Relaxed structures from a DFT study of Ta on B's site in Al7BN8 (Cm)

They can include metastable forms and reference structures, such as a clean host or a free molecule. Learned potentials proposed many of the starting structures, and made any amorphous part.

A periodic cell (Al42B5N48Ta, charge -3, atomic moments summing to 1.8 μB), relaxed in r2SCAN:
96
Lattice="9.7657 0 0.0055 4.8829 -9.1373 0.0027 -0.0177 0 -10.5579" pbc="T T T"
Al 4.994 -0.015 -10.552
N 7.996 -3.067 -10.527
Al 9.868 -3.044 -10.538
Al 7.361 -7.637 -9.673
N 10.42 -7.597 -9.713
Al 12.28 -7.591 -9.741
Al 2.484 -4.599 -9.715
N 5.527 -1.557 -9.678
N 5.464 -7.618 -9.644
Al 7.367 -4.555 -9.638
N 10.359 -4.598 -9.649
N 5.484 -4.542 -9.629
Al 7.383 -1.567 -9.647
Al 2.475 -1.466 -9.631
N 10.337 -1.503 -9.628
N 8.085 -7.229 -8.024
N 3.209 -1.889 -7.972
Al 4.884 -7.594 -7.865
Al 9.909 -7.524 -7.943
N 12.734 -7.52 -7.882
N 3.023 -4.786 -7.878
Al 4.925 -4.597 -7.858
Al 9.818 -4.551 -7.871
Al 5.029 -1.614 -7.906
N 7.913 -4.338 -7.786
N 7.85 -1.636 -7.78
Al 9.774 -1.533 -7.85
Ta 7.624 -9.125 -7.141
B 12.226 -6.1 -7.08
N 5.432 -9.132 -6.994
N 10.28 -9.129 -6.999
Al 12.217 -9.107 -6.963
N 5.527 -6.096 -6.977
N 10.594 -6.058 -7.038
Al 7.363 -5.941 -6.971
Al 2.496 -3.228 -6.969
N 5.73 -3.08 -6.989
B 7.343 -3.034 -6.993
N 10.421 -3.047 -6.997
N 12.729 -6.108 -5.61
N 7.893 -3.033 -5.387
Al 9.92 -6.091 -5.268
Al 9.79 -3.055 -5.263
Al 4.934 -9.135 -5.227
Al 9.815 -9.128 -5.162
N 12.82 -9.096 -5.21
Al 4.82 -6.098 -5.223
N 8.02 -6.089 -5.25
N 3.12 -3.105 -5.226
Al 4.998 -3.057 -5.249
N 3.081 -0.017 -4.988
N 5.505 -7.611 -4.358
N 5.528 -4.582 -4.368
N 10.407 -4.552 -4.36
Al 7.376 -7.555 -4.273
N 10.424 -7.6 -4.338
Al 12.331 -7.492 -4.267
Al 2.569 -4.7 -4.277
Al 7.395 -4.586 -4.35
Al 2.486 -1.62 -4.269
N 5.521 -1.536 -4.336
Al 7.386 -1.49 -4.337
N 10.362 -1.548 -4.339
Al 4.857 -7.557 -2.598
Al 9.88 -7.603 -2.566
Al 4.86 -4.629 -2.612
Al 9.883 -4.564 -2.581
Al 4.936 -1.573 -2.564
Al 9.819 -1.494 -2.557
N 7.951 -7.432 -2.478
N 7.957 -4.689 -2.528
N 3.027 -1.628 -2.467
N 7.917 -1.472 -2.503
N 12.752 -7.958 -2.411
N 2.981 -4.238 -2.424
Al 12.353 -6.089 -1.902
N 5.536 -9.097 -1.732
Al 7.379 -9.097 -1.734
N 5.747 -6.085 -1.727
B 7.372 -6.082 -1.708
N 10.47 -6.081 -1.734
N 5.529 -3.099 -1.723
Al 7.37 -3.094 -1.7
B 2.47 -2.988 -1.68
N 10.554 -3.006 -1.716
N 5.686 -0.051 -1.737
B 7.341 -0.075 -1.705
N 7.88 -6.069 -0.162
N 12.916 -6.082 -0.067
N 2.962 -3.01 -0.12
N 7.887 -0.055 -0.103
Al 4.892 -9.132 -0.007
N 8.035 -9.125 -0.029
Al 5.015 -6.079 -0.005
Al 9.783 -6.095 -0.035
Al 4.86 -3.05 -0.01

A periodic cell (Al42B5N48Ta, charge -2, atomic moments summing to 1.4 μB), relaxed in r2SCAN:
96
Lattice="9.7657 0 0.0055 4.8829 -9.1373 0.0027 -0.0177 0 -10.5579" pbc="T T T"
N 7.973 -9.13 -10.487
N 7.993 -3.056 -10.532
Al 9.858 -3.046 -10.543
Al 4.979 -0.016 -10.541
N 10.405 -7.595 -9.709
Al 12.269 -7.596 -9.747
Al 7.351 -7.55 -9.731
Al 2.483 -4.62 -9.719
N 10.363 -4.592 -9.65
Al 2.46 -1.562 -9.701
N 5.512 -1.561 -9.675
Al 7.372 -1.563 -9.653
N 5.477 -7.62 -9.64
N 5.488 -4.549 -9.63
Al 7.366 -4.532 -9.641
N 10.349 -1.503 -9.626
N 8.038 -7.338 -8.024
N 3.155 -1.776 -7.985
Al 4.879 -7.587 -7.863
Al 9.904 -7.527 -7.939
N 12.728 -7.519 -7.887
N 3.022 -4.761 -7.883
Al 4.925 -4.6 -7.86
Al 9.816 -4.548 -7.875
Al 5.019 -1.607 -7.905
N 7.909 -4.361 -7.793
N 7.844 -1.639 -7.786
Al 9.768 -1.539 -7.85
B 12.219 -6.091 -7.082
N 5.472 -9.134 -7.015
Ta 7.687 -9.121 -7.005
N 10.279 -9.129 -6.995
Al 12.217 -9.107 -6.962
N 5.523 -6.095 -6.978
N 10.582 -6.058 -7.046
Al 7.358 -5.97 -6.98
Al 2.49 -3.195 -6.986
N 5.716 -3.077 -6.999
B 7.337 -3.04 -6.99
N 10.417 -3.046 -7.003
N 12.729 -6.101 -5.616
N 7.892 -3.037 -5.399
N 8.02 -6.105 -5.257
Al 9.922 -6.093 -5.268
Al 9.789 -3.055 -5.268
Al 4.948 -9.135 -5.238
N 12.831 -9.096 -5.218
Al 4.819 -6.099 -5.221
N 3.119 -3.083 -5.242
Al 5.001 -3.053 -5.25
Al 9.849 -9.126 -5.143
N 3.099 -0.014 -4.958
N 5.511 -7.615 -4.358
N 5.529 -4.581 -4.377
Al 7.394 -4.588 -4.361
N 10.407 -4.55 -4.368
N 10.437 -7.594 -4.332
Al 12.344 -7.49 -4.267
Al 2.569 -4.694 -4.296
N 5.53 -1.538 -4.33
Al 7.396 -1.493 -4.34
N 10.363 -1.549 -4.339
Al 7.373 -7.544 -4.242
Al 2.481 -1.628 -4.244
Al 4.852 -7.556 -2.6
Al 9.891 -7.602 -2.561
Al 4.862 -4.636 -2.623
Al 9.886 -4.562 -2.588
Al 4.944 -1.576 -2.56
Al 9.816 -1.489 -2.555
N 7.958 -4.695 -2.537
N 7.915 -1.47 -2.503
N 12.748 -7.964 -2.41
N 7.96 -7.443 -2.448
N 2.982 -4.239 -2.446
N 3.032 -1.619 -2.443
Al 12.359 -6.091 -1.913
N 5.538 -9.094 -1.725
Al 7.378 -9.098 -1.694
N 5.754 -6.088 -1.724
B 7.375 -6.068 -1.715
N 10.479 -6.075 -1.739
N 5.532 -3.108 -1.731
Al 7.371 -3.096 -1.71
B 2.467 -2.998 -1.69
N 10.559 -3.003 -1.717
N 5.672 -0.051 -1.724
B 7.336 -0.081 -1.698
N 7.897 -6.038 -0.162
N 12.915 -6.093 -0.072
N 2.981 -3.05 -0.132
N 7.885 -0.055 -0.1
Al 4.888 -9.131 -0.006
Al 5.008 -6.08 -0.008
Al 9.8 -6.083 -0.044
Al 4.879 -3.064 -0.019

A periodic cell (Al105B14N120Ta, charge +2), relaxed in r2SCAN:
240
Lattice="9.7746 -9.1373 5.2844 -9.7746 -9.1373 -5.2844 4.8652 -9.1373 -10.5552" pbc="T T T"
N -1.767 -19.925 -13.216
Al -4.912 -16.672 -13.171
N -1.767 -16.625 -13.216
Al 0.055 -22.89 -13.133
Al 0.055 -13.659 -13.133
N 0.814 -21.362 -12.268
Ta -2.281 -18.275 -12.285
N 0.503 -18.275 -12.262
N -4.241 -15.227 -12.271
N 0.814 -15.188 -12.268
Al -2.41 -15.085 -12.248
N 2.964 -21.332 -10.665
N 2.964 -15.217 -10.665
N -1.926 -12.178 -10.677
Al 4.854 -9.137 -10.551
N 3.115 -24.372 -10.522
Al 0.119 -21.338 -10.514
Al 4.861 -21.323 -10.545
N 3.074 -18.275 -10.526
Al -4.917 -15.226 -10.549
N -1.77 -15.236 -10.53
Al 0.119 -15.211 -10.514
Al 4.862 -15.226 -10.545
Al -0.028 -12.173 -10.549
N 3.115 -12.177 -10.521
N -1.833 -18.275 -10.388
Al 0.095 -18.274 -10.436
N 5.49 -25.909 -9.627
Al 2.472 -22.885 -9.631
N 5.483 -22.821 -9.624
N 0.622 -19.806 -9.599
Al 2.504 -19.787 -9.616
N 5.461 -19.82 -9.626
Al 2.504 -16.762 -9.615
N -4.285 -16.729 -9.625
N 0.622 -16.743 -9.599
N 5.462 -16.729 -9.626
N -4.281 -13.739 -9.639
Al -2.402 -13.719 -9.629
N 0.591 -13.668 -9.622
Al 2.472 -13.664 -9.631
N 5.483 -13.728 -9.625
N 0.582 -10.681 -9.628
Al 2.45 -10.69 -9.648
N 5.49 -10.64 -9.627
Al -2.416 -16.645 -9.517
Al -4.826 -13.701 -7.86
Al -4.821 -10.675 -7.865
Al 4.863 -10.74 -7.887
Al 0.049 -10.648 -7.85
N 3.022 -22.973 -7.788
Al 4.933 -22.837 -7.85
N 7.913 -22.655 -7.799
N 7.902 -19.91 -7.792
Al 0.074 -19.82 -7.816
Al 4.94 -19.782 -7.841
Al 9.821 -19.799 -7.844
N 3.027 -19.675 -7.779
N 3.027 -16.875 -7.779
Al 4.94 -16.768 -7.841
Al 9.821 -16.751 -7.844
Al 0.074 -16.73 -7.816
N 7.902 -16.64 -7.792
N 7.913 -13.895 -7.799
N -1.858 -13.835 -7.79
Al 0.058 -13.714 -7.841
Al 4.933 -13.713 -7.85
N 3.022 -13.577 -7.788
N -6.739 -10.792 -7.8
N 2.993 -10.79 -7.798
N -1.864 -10.534 -7.797
N 2.993 -7.485 -7.799
N -1.847 -16.609 -7.736
N 0.652 -21.333 -6.971
Al 2.49 -21.324 -6.965
N 5.693 -21.316 -7.006
B 7.324 -21.287 -6.995
N 10.416 -21.304 -6.975
N 0.811 -18.275 -6.998
B 2.444 -18.275 -6.978
N 5.526 -18.275 -6.981
Al 7.364 -18.275 -6.97
N 10.578 -18.275 -6.998
B 7.324 -15.263 -6.995
N -4.073 -15.229 -7.006
B -2.44 -15.221 -6.96
N 0.652 -15.217 -6.971
Al 2.49 -15.225 -6.965
N 5.693 -15.234 -7.006
N 10.416 -15.246 -6.976
Al 7.364 -12.327 -6.964
B -7.322 -12.206 -7.023
N -4.232 -12.189 -7.007
Al -2.394 -12.184 -6.984
N 0.802 -12.181 -7.004
B 2.421 -12.188 -6.987
N 5.534 -12.185 -6.987
N -4.075 -9.137 -7.025
B -2.443 -9.137 -7.007
N 0.637 -9.137 -6.988
Al 2.467 -9.137 -6.976
N 5.544 -9.137 -7.006
N 2.967 -18.274 -5.388
N 12.735 -18.275 -5.378
N -1.917 -15.224 -5.376
N 7.849 -15.234 -5.393
N -6.784 -12.224 -5.442
N 2.962 -12.173 -5.394
N -1.912 -9.137 -5.407
N 2.962 -6.101 -5.394
Al 4.866 -18.275 -5.268
Al -0.016 -15.226 -5.259
Al 9.746 -15.239 -5.265
Al -4.882 -12.202 -5.297
N -1.76 -12.194 -5.256
Al 4.857 -12.186 -5.265
Al -4.744 -9.137 -5.274
Al -0.019 -9.137 -5.275
Al 0.111 -6.085 -5.25
N 3.129 -21.326 -5.244
Al 5.004 -21.319 -5.247
Al 0.121 -18.275 -5.236
N 8.001 -18.275 -5.247
Al 9.871 -18.275 -5.247
N 3.129 -15.223 -5.244
Al 5.004 -15.23 -5.247
Al 0.111 -12.189 -5.25
N 8.005 -12.176 -5.246
N -6.637 -9.137 -5.247
N 3.079 -9.137 -5.237
Al 4.918 -9.137 -5.172
Al -7.283 -10.697 -4.491
Al -7.283 -7.578 -4.491
Al 2.488 -19.833 -4.361
N 5.487 -19.773 -4.353
Al 7.365 -19.761 -4.357
N 5.487 -16.776 -4.353
Al 7.365 -16.788 -4.356
Al 2.488 -16.716 -4.361
Al 12.225 -16.722 -4.364
N -4.282 -13.683 -4.352
Al -2.398 -13.675 -4.354
Al 2.48 -13.735 -4.364
N 5.493 -13.673 -4.354
N -4.251 -10.691 -4.393
Al -2.371 -10.692 -4.392
N -4.251 -7.583 -4.393
Al -2.372 -7.582 -4.392
Al 2.48 -4.54 -4.363
N 0.607 -19.825 -4.347
Al -2.399 -16.784 -4.347
N 0.607 -16.724 -4.347
N 10.357 -16.731 -4.344
N 0.603 -13.728 -4.347
Al 7.372 -13.694 -4.345
N 10.365 -13.744 -4.337
N 5.489 -10.683 -4.341
N 0.574 -10.637 -4.344
Al 2.449 -10.635 -4.349
N 0.574 -7.637 -4.344
Al 2.449 -7.639 -4.349
N 0.603 -4.546 -4.347
Al 7.358 -10.767 -4.233
Al 0.071 -16.764 -2.571
Al 9.824 -16.764 -2.566
Al 4.954 -16.735 -2.58
Al 0.067 -13.693 -2.574
Al 4.949 -13.71 -2.576
Al 9.832 -13.698 -2.557
Al -4.682 -10.74 -2.621
Al 0.042 -10.668 -2.565
Al 0.042 -7.606 -2.565
Al -4.682 -7.535 -2.621
Al 0.067 -4.582 -2.573
N -1.845 -16.88 -2.507
N 7.911 -16.877 -2.513
N 3.036 -16.62 -2.515
N 3.031 -13.817 -2.527
N -1.849 -13.583 -2.509
N 7.916 -13.576 -2.506
N -1.898 -10.781 -2.512
N 7.927 -10.802 -2.452
Al 4.932 -10.651 -2.55
N 3.021 -10.531 -2.518
N 3.021 -7.744 -2.518
Al 4.932 -7.623 -2.55
N -1.898 -7.494 -2.513
N -1.849 -4.692 -2.509
N 3.031 -4.457 -2.527
N 0.664 -18.275 -1.701
Al 2.504 -18.274 -1.718
Al -2.385 -15.237 -1.695
N 0.821 -15.224 -1.733
B 2.453 -15.206 -1.738
N 5.542 -15.221 -1.722
Al 7.38 -15.227 -1.699
N 10.576 -15.231 -1.719
B 12.195 -15.224 -1.703
B -2.425 -12.216 -1.698
N 0.642 -12.177 -1.709
Al 2.485 -12.177 -1.701
N 5.701 -12.182 -1.722
B 7.334 -12.19 -1.676
Al -2.422 -9.137 -1.694
N 0.796 -9.137 -1.728
B 2.434 -9.137 -1.71
N 5.537 -9.137 -1.704
Al 7.378 -9.137 -1.66
B -2.425 -6.058 -1.698
N 0.642 -6.097 -1.709
Al 2.485 -6.098 -1.701
N 0.821 -3.05 -1.733
Al -2.385 -3.037 -1.694
N 2.991 -15.188 -0.158
N 7.857 -12.187 -0.092
N 2.968 -9.137 -0.12
Al 0.119 -15.217 0.016
Al 4.892 -15.21 -0.012
N 8.014 -15.217 0.028
N 3.13 -12.167 0.022
Al 5.007 -12.175 0.034
Al 9.758 -12.186 0.026
Al 0.109 -9.137 0.028
Al 4.871 -9.137 0.016
N 3.13 -6.108 0.022
Al 5.007 -6.099 0.034
Al 0.119 -3.057 0.016
N 8.019 -9.137 0.054
N 5.492 -13.728 0.933
Al 7.377 -13.736 0.931
Al 2.497 -13.65 0.907
Al 2.483 -10.683 0.918
N 5.494 -10.632 0.934
Al 7.376 -10.627 0.937
Al 2.484 -7.592 0.918
N 5.494 -7.643 0.934
Al 2.497 -4.625 0.907
Al 9.846 -10.649 2.713
N 7.93 -10.532 2.777
B 7.341 -9.137 3.572

A periodic cell (Al105B14N120Ta, atomic moments summing to 1.4 μB), relaxed in r2SCAN:
240
Lattice="9.7746 -9.1373 5.2844 -9.7746 -9.1373 -5.2844 4.8652 -9.1373 -10.5552" pbc="T T T"
N -1.73 -20.074 -13.305
N -1.729 -16.477 -13.306
Al 0.049 -22.882 -13.128
Al -4.868 -16.722 -13.144
Al 0.049 -13.668 -13.128
N 0.835 -21.363 -12.271
Ta -2.093 -18.275 -12.308
N 0.486 -18.275 -12.276
N -4.247 -15.217 -12.275
N 0.835 -15.187 -12.271
Al -2.412 -15.095 -12.272
N 2.976 -21.331 -10.67
N 2.976 -15.219 -10.669
N -1.92 -12.176 -10.673
Al -4.91 -15.231 -10.558
N 3.113 -24.364 -10.529
Al 0.108 -21.321 -10.526
Al 4.868 -21.324 -10.548
N 3.079 -18.275 -10.539
N -1.777 -15.24 -10.535
Al 0.109 -15.228 -10.526
Al 4.868 -15.226 -10.548
Al -0.024 -12.177 -10.55
N 3.113 -12.185 -10.529
Al 4.864 -9.138 -10.544
Al 0.026 -18.275 -10.433
N -1.837 -18.275 -10.24
N 5.481 -25.903 -9.638
Al 2.473 -22.876 -9.638
N 5.488 -22.819 -9.63
N 0.631 -19.805 -9.604
Al 2.498 -19.783 -9.629
N 5.466 -19.818 -9.631
Al 2.498 -16.767 -9.628
N -4.303 -16.72 -9.618
N 0.632 -16.745 -9.604
N 5.466 -16.732 -9.63
N -4.281 -13.735 -9.641
Al -2.4 -13.728 -9.637
N 0.591 -13.677 -9.631
Al 2.473 -13.673 -9.637
N 5.488 -13.731 -9.63
N 0.594 -10.682 -9.634
Al 2.469 -10.695 -9.642
N 5.48 -10.647 -9.638
Al -2.428 -16.668 -9.521
Al 4.932 -22.844 -7.856
Al -4.82 -13.702 -7.863
Al 4.932 -13.706 -7.856
Al -4.817 -10.672 -7.864
Al 4.907 -10.691 -7.859
Al 0.066 -10.647 -7.854
N 3.021 -22.963 -7.799
N 7.906 -22.621 -7.788
N 7.905 -19.901 -7.795
Al 0.064 -19.822 -7.831
Al 4.941 -19.782 -7.846
Al 9.822 -19.799 -7.845
N 3.028 -19.672 -7.787
N 3.028 -16.879 -7.787
Al 4.941 -16.768 -7.845
Al 9.822 -16.751 -7.845
Al 0.064 -16.728 -7.831
N 7.905 -16.649 -7.795
N 7.906 -13.929 -7.788
N -1.853 -13.829 -7.795
Al 0.06 -13.716 -7.849
N 3.02 -13.587 -7.798
N -6.734 -10.785 -7.809
N 3 -10.809 -7.801
N -1.852 -10.533 -7.799
N 3 -7.466 -7.801
N -1.857 -16.584 -7.719
N 0.651 -21.331 -6.974
Al 2.49 -21.322 -6.972
N 5.689 -21.312 -7.012
B 7.333 -21.296 -7.012
N 10.418 -21.304 -6.979
N 0.804 -18.275 -7.005
B 2.443 -18.275 -6.99
N 5.529 -18.275 -6.983
Al 7.367 -18.275 -6.968
N 10.582 -18.275 -7.001
B 7.333 -15.254 -7.012
N -4.077 -15.229 -7.004
B -2.433 -15.236 -6.963
N 0.652 -15.219 -6.974
Al 2.491 -15.229 -6.972
N 5.689 -15.238 -7.012
N 10.418 -15.245 -6.979
Al 7.361 -12.318 -6.988
B -7.313 -12.214 -7.015
N -4.227 -12.188 -7.011
Al -2.388 -12.184 -6.985
N 0.805 -12.184 -7.01
B 2.431 -12.175 -7.001
N 5.527 -12.196 -6.991
N -4.068 -9.137 -7.025
B -2.429 -9.137 -7.008
N 0.665 -9.138 -6.997
Al 2.511 -9.138 -6.977
N 5.486 -9.138 -7.002
N -6.785 -12.227 -5.477
N 2.969 -18.275 -5.396
N 12.738 -18.275 -5.381
N -1.916 -15.219 -5.368
N 7.854 -15.236 -5.388
N 2.963 -12.177 -5.397
N -1.883 -9.137 -5.419
N 2.964 -6.097 -5.398
N 3.132 -21.323 -5.25
Al 5.009 -21.319 -5.252
Al 4.869 -18.275 -5.269
Al -0.015 -15.225 -5.261
Al 5.009 -15.23 -5.252
Al 9.75 -15.235 -5.265
Al -4.884 -12.189 -5.298
N -1.748 -12.192 -5.26
Al 0.123 -12.189 -5.254
Al 4.863 -12.181 -5.274
N 7.997 -12.172 -5.251
Al -4.745 -9.138 -5.264
Al 0.007 -9.137 -5.284
Al 0.123 -6.086 -5.255
Al 0.121 -18.275 -5.242
N 8.009 -18.275 -5.246
Al 9.883 -18.275 -5.247
N 3.132 -15.226 -5.25
N -6.638 -9.138 -5.242
N 3.083 -9.137 -5.226
Al 4.955 -9.137 -5.224
Al -7.287 -10.71 -4.472
Al -7.286 -7.565 -4.472
N 0.609 -19.825 -4.35
Al 2.491 -19.831 -4.364
N 5.493 -19.771 -4.355
Al 7.373 -19.764 -4.357
Al -2.395 -16.782 -4.35
N 5.493 -16.778 -4.356
Al 7.373 -16.785 -4.356
N 0.609 -16.725 -4.35
Al 2.491 -16.718 -4.363
Al 12.244 -16.717 -4.358
N -4.288 -13.679 -4.351
Al -2.4 -13.666 -4.355
N 0.61 -13.73 -4.352
Al 2.488 -13.733 -4.371
N 5.493 -13.677 -4.357
Al 7.373 -13.685 -4.353
N -4.222 -10.69 -4.407
Al -2.359 -10.685 -4.394
Al 2.468 -10.632 -4.351
N -4.223 -7.586 -4.407
Al -2.36 -7.59 -4.394
Al 2.468 -7.642 -4.351
N 0.61 -4.546 -4.351
Al 2.488 -4.541 -4.371
N 10.368 -16.73 -4.349
N 10.365 -13.735 -4.347
N 5.471 -10.692 -4.334
N 0.587 -10.639 -4.347
N 0.587 -7.636 -4.347
Al 7.346 -10.745 -4.236
Al 0.076 -16.763 -2.572
Al 9.841 -16.766 -2.569
Al 4.957 -16.739 -2.58
Al 0.071 -13.691 -2.578
Al 4.955 -13.709 -2.579
Al 9.834 -13.697 -2.566
Al -4.727 -10.758 -2.641
Al 0.046 -10.665 -2.57
Al 4.932 -10.648 -2.557
Al 0.046 -7.609 -2.569
Al 4.932 -7.625 -2.557
Al -4.727 -7.518 -2.641
Al 0.071 -4.584 -2.578
N -1.842 -16.879 -2.51
N 7.923 -16.878 -2.515
N 3.041 -16.627 -2.524
N 3.035 -13.812 -2.536
N -1.843 -13.583 -2.513
N 7.921 -13.582 -2.511
N -1.883 -10.773 -2.519
N 3.021 -10.53 -2.51
N 3.021 -7.744 -2.51
N -1.883 -7.503 -2.518
N -1.843 -4.692 -2.513
N 3.035 -4.462 -2.536
N 7.917 -10.828 -2.434
N 0.665 -18.275 -1.705
Al 2.507 -18.274 -1.708
Al -2.383 -15.234 -1.699
N 0.819 -15.221 -1.738
B 2.462 -15.197 -1.731
N 5.547 -15.223 -1.726
Al 7.387 -15.228 -1.701
N 10.58 -15.229 -1.726
B 12.206 -15.237 -1.716
B -2.426 -12.217 -1.699
N 0.648 -12.177 -1.713
Al 2.491 -12.176 -1.702
N 5.697 -12.182 -1.719
B 7.341 -12.176 -1.678
Al -2.453 -9.138 -1.702
N 0.805 -9.137 -1.729
B 2.442 -9.137 -1.71
N 5.538 -9.137 -1.703
Al 7.379 -9.137 -1.671
B -2.426 -6.058 -1.699
N 0.649 -6.098 -1.713
Al 2.49 -6.098 -1.702
N 0.818 -3.054 -1.738
Al -2.383 -3.04 -1.699
N 2.989 -15.185 -0.193
N 7.858 -12.193 -0.083
N 2.974 -9.137 -0.116
Al 0.12 -15.219 0.019
Al 4.891 -15.223 -0.014
N 8.026 -15.22 0.025
N 3.129 -12.17 0.024
Al 5.007 -12.179 0.032
Al 9.759 -12.188 0.023
Al 0.106 -9.137 0.02
Al 4.875 -9.137 0.013
N 3.13 -6.105 0.024
Al 5.007 -6.096 0.032
Al 0.12 -3.056 0.019
N 8.018 -9.137 0.05
Al 2.501 -13.661 0.91
N 5.487 -13.733 0.933
Al 7.375 -13.746 0.93
Al 2.487 -10.683 0.918
N 5.497 -10.633 0.933
Al 7.379 -10.63 0.935
Al 2.487 -7.591 0.918
N 5.497 -7.642 0.933
Al 2.501 -4.615 0.91
Al 9.851 -10.65 2.713
N 7.933 -10.533 2.774
B 7.347 -9.137 3.575
